Relaxed crystal structures

Bi2MgMnO6 (R3), relaxed in r2SCAN:
{"group": "R3", "cell": {"a": 5.506, "c": 13.623}, "sites": [["Bi", "3a", 0, 0, 0], ["Bi", "3a", 0, 0, 0.4991], ["Mg", "3a", 0, 0, 0.2252], ["Mn", "3a", 0, 0, 0.7176], ["O", "9b", 0.1075, 0.7739, 0.7892], ["O", "9b", 0.1162, 0.3636, 0.295]]}

Mg8V5O16 (P1), relaxed in r2SCAN:
{"group": "P1", "cell": {"a": 5.942, "b": 5.977, "c": 10.071, "alpha": 73.73, "beta": 73.7, "gamma": 59.8}, "sites": [["Mg", "1a", 0, 0, 0], ["Mg", "1a", 0.0005, 0.501, -0.0001], ["Mg", "1a", 0.2584, 0.2483, 0.2531], ["Mg", "1a", 0.3235, 0.3085, 0.57], ["Mg", "1a", 0.5012, 0.5001, 0.9998], ["Mg", "1a", 0.5023, 1.0007, 0.0001], ["Mg", "1a", 0.6981, 0.6826, 0.4261], ["Mg", "1a", 0.7499, 0.7475, 0.7455], ["V", "1a", 0.0127, -0.006, 0.5013], ["V", "1a", 0.2576, 0.7403, 0.2499], ["V", "1a", 0.2615, 0.7544, 0.741], ["V", "1a", 0.7439, 0.2483, 0.2549], ["V", "1a", 0.7472, 0.2593, 0.7503], ["O", "1a", 0.1101, 0.1195, 0.6303], ["O", "1a", 0.1253, 0.128, 0.1228], ["O", "1a", 0.1199, 0.6553, 0.6287], ["O", "1a", 0.144, 0.6224, 0.1248], ["O", "1a", 0.3483, 0.8782, 0.3724], ["O", "1a", 0.3707, 0.8563, 0.872], ["O", "1a", 0.3873, 0.3804, 0.8713], ["O", "1a", 0.3954, 0.3721, 0.3641], ["O", "1a", 0.6074, 0.6286, 0.6336], ["O", "1a", 0.6144, 0.6266, 0.1237], ["O", "1a", 0.6283, 0.1427, 0.1224], ["O", "1a", 0.6687, 0.1106, 0.6277], ["O", "1a", 0.859, 0.3797, 0.8745], ["O", "1a", 0.8797, 0.8716, 0.8745], ["O", "1a", 0.8958, 0.3313, 0.3742], ["O", "1a", 0.9042, 0.8771, 0.3724]]}

Mg8V5O16 (P-1), relaxed in r2SCAN:
{"group": "P-1", "cell": {"a": 5.943, "b": 5.923, "c": 10.184, "alpha": 73.68, "beta": 72.19, "gamma": 60.3}, "sites": [["V", "1a", 0, 0, 0], ["V", "1h", 0.5, 0.5, 0.5], ["V", "2i", 0.7457, 0.2439, 0.2461], ["V", "1f", 0.5, 0, 0.5], ["Mg", "1d", 0.5, 0, 0], ["Mg", "1c", 0, 0.5, 0], ["Mg", "2i", 0.2404, 0.7334, 0.258], ["Mg", "1e", 0.5, 0.5, 0], ["Mg", "2i", 0.754, 0.7398, 0.2536], ["Mg", "1b", 0, 0, 0.5], ["O", "2i", 0.1101, 0.1208, 0.1211], ["O", "2i", 0.6389, 0.1197, 0.1211], ["O", "2i", 0.1134, 0.6499, 0.1173], ["O", "2i", 0.6206, 0.6255, 0.1245], ["O", "2i", 0.402, 0.3642, 0.3799], ["O", "2i", 0.8268, 0.3784, 0.3772], ["O", "2i", 0.3809, 0.8482, 0.3832], ["O", "2i", 0.861, 0.8911, 0.3723]]}

Mg8Ga4TiO16 (P-1), relaxed in r2SCAN:
{"group": "P-1", "cell": {"a": 5.952, "b": 5.898, "c": 10.236, "alpha": 72.85, "beta": 72.49, "gamma": 60.06}, "sites": [["Ga", "1a", 0, 0, 0], ["Ti", "1h", 0.5, 0.5, 0.5], ["Ga", "2i", 0.7521, 0.2485, 0.2462], ["Ga", "1f", 0.5, 0, 0.5], ["Mg", "1d", 0.5, 0, 0], ["Mg", "1c", 0, 0.5, 0], ["Mg", "2i", 0.2369, 0.7329, 0.2549], ["Mg", "1e", 0.5, 0.5, 0], ["Mg", "2i", 0.758, 0.7411, 0.2518], ["Mg", "1b", 0, 0, 0.5], ["O", "2i", 0.109, 0.1184, 0.1218], ["O", "2i", 0.6468, 0.1203, 0.1204], ["O", "2i", 0.1146, 0.6464, 0.1176], ["O", "2i", 0.6221, 0.6191, 0.1279], ["O", "2i", 0.4032, 0.3634, 0.3805], ["O", "2i", 0.837, 0.3764, 0.374], ["O", "2i", 0.3831, 0.8522, 0.3846], ["O", "2i", 0.8502, 0.9031, 0.3714]]}

CuMgV2O7 (P2/c), relaxed in r2SCAN:
{"group": "P2/c", "cell": {"a": 9.71, "b": 8.307, "c": 10.171, "beta": 96.5}, "sites": [["Cu", "2e", 0, 0.0616, 0.25], ["Cu", "4g", 0.2967, 0.4291, 0.9087], ["Mg", "2e", 0, 0.428, 0.25], ["Mg", "4g", 0.3522, 0.0672, 0.9199], ["V", "4g", -0.0116, 0.2216, 0.5451], ["V", "4g", 0.3299, 0.2851, 0.2098], ["V", "4g", 0.3318, 0.2408, 0.6235], ["O", "2f", 0.5, 0.3586, 0.25], ["O", "4g", -0.0437, 0.4004, 0.6066], ["O", "4g", 0.0258, 0.2318, 0.1264], ["O", "4g", 0.1036, 0.0755, 0.8841], ["O", "4g", 0.1613, 0.1686, 0.5928], ["O", "4g", 0.2222, 0.4253, 0.2692], ["O", "4g", 0.3066, 0.256, 0.0395], ["O", "4g", 0.3169, 0.1111, 0.2847], ["O", "4g", 0.3549, 0.2647, 0.7931], ["O", "4g", 0.3443, 0.4113, 0.5398], ["O", "4g", 0.4295, 0.0925, 0.5683]]}

CuMgV2O7 (Cc), relaxed in r2SCAN:
{"group": "Cc", "cell": {"a": 7.671, "b": 8.102, "c": 10.127, "beta": 110.41}, "sites": [["Cu", "4a", 0.31, 0.0765, 0.514], ["Mg", "4a", 0.6677, 0.9283, 0.4779], ["V", "4a", 0.234, 0.7772, 0.2898], ["V", "4a", 0.7791, 0.2321, 0.7138], ["O", "4a", 0.007, 0.1464, 0.7532], ["O", "4a", 0.2719, 0.9114, 0.633], ["O", "4a", 0.7544, 0.099, 0.3718], ["O", "4a", 0.3883, 0.915, 0.4001], ["O", "4a", 0.6252, 0.1013, 0.6069], ["O", "4a", 0.2349, 0.758, 0.869], ["O", "4a", 0.7691, 0.2457, 0.1316]]}

Mg8Mn3O11 (R-3m), relaxed in r2SCAN:
{"group": "R-3m", "cell": {"a": 3.007, "c": 81.844}, "sites": [["Mg", "6c", 0, 0, 0.1814], ["Mg", "6c", 0, 0, 0.2728], ["Mg", "6c", 0, 0, 0.3643], ["Mg", "6c", 0, 0, 0.4557], ["Mn", "3a", 0, 0, 0], ["Mn", "6c", 0, 0, 0.0914], ["O", "3b", 0, 0, 0.5], ["O", "6c", 0, 0, 0.0457], ["O", "6c", 0, 0, 0.1371], ["O", "6c", 0, 0, 0.2255], ["O", "6c", 0, 0, 0.3169], ["O", "6c", 0, 0, 0.4083]]}

MgMnB2O5 (P-1), relaxed in r2SCAN:
{"group": "P-1", "cell": {"a": 3.17, "b": 6.176, "c": 9.396, "alpha": 104.21, "beta": 90, "gamma": 92.17}, "sites": [["Mg", "2i", 0.2315, 0.37, 0.099], ["Mn", "2i", 0.253, 0.7827, 0.6372], ["B", "2i", 0.3166, 0.3193, 0.6528], ["B", "2i", 0.3258, 0.8794, 0.165], ["O", "2i", 0.2106, 0.0904, 0.1739], ["O", "2i", 0.2426, 0.2812, 0.5072], ["O", "2i", 0.264, 0.5201, 0.7501], ["O", "2i", 0.265, 0.6952, 0.0519], ["O", "2i", 0.4677, 0.1405, 0.704]]}

Bi2MgMnO6 (P21/c), relaxed in r2SCAN:
{"group": "P2_1/n", "cell": {"a": 5.361, "b": 5.625, "c": 7.715, "beta": 90.06}, "sites": [["Bi", "4e", 0.9926, 0.0548, 0.2409], ["Mg", "2c", 0, 0.5, 0], ["Mn", "2b", 0.5, 0, 0], ["O", "4e", 0.0835, 0.4706, 0.2608], ["O", "4e", 0.6945, 0.2772, 0.0481], ["O", "4e", 0.2069, 0.1887, 0.9664]]}
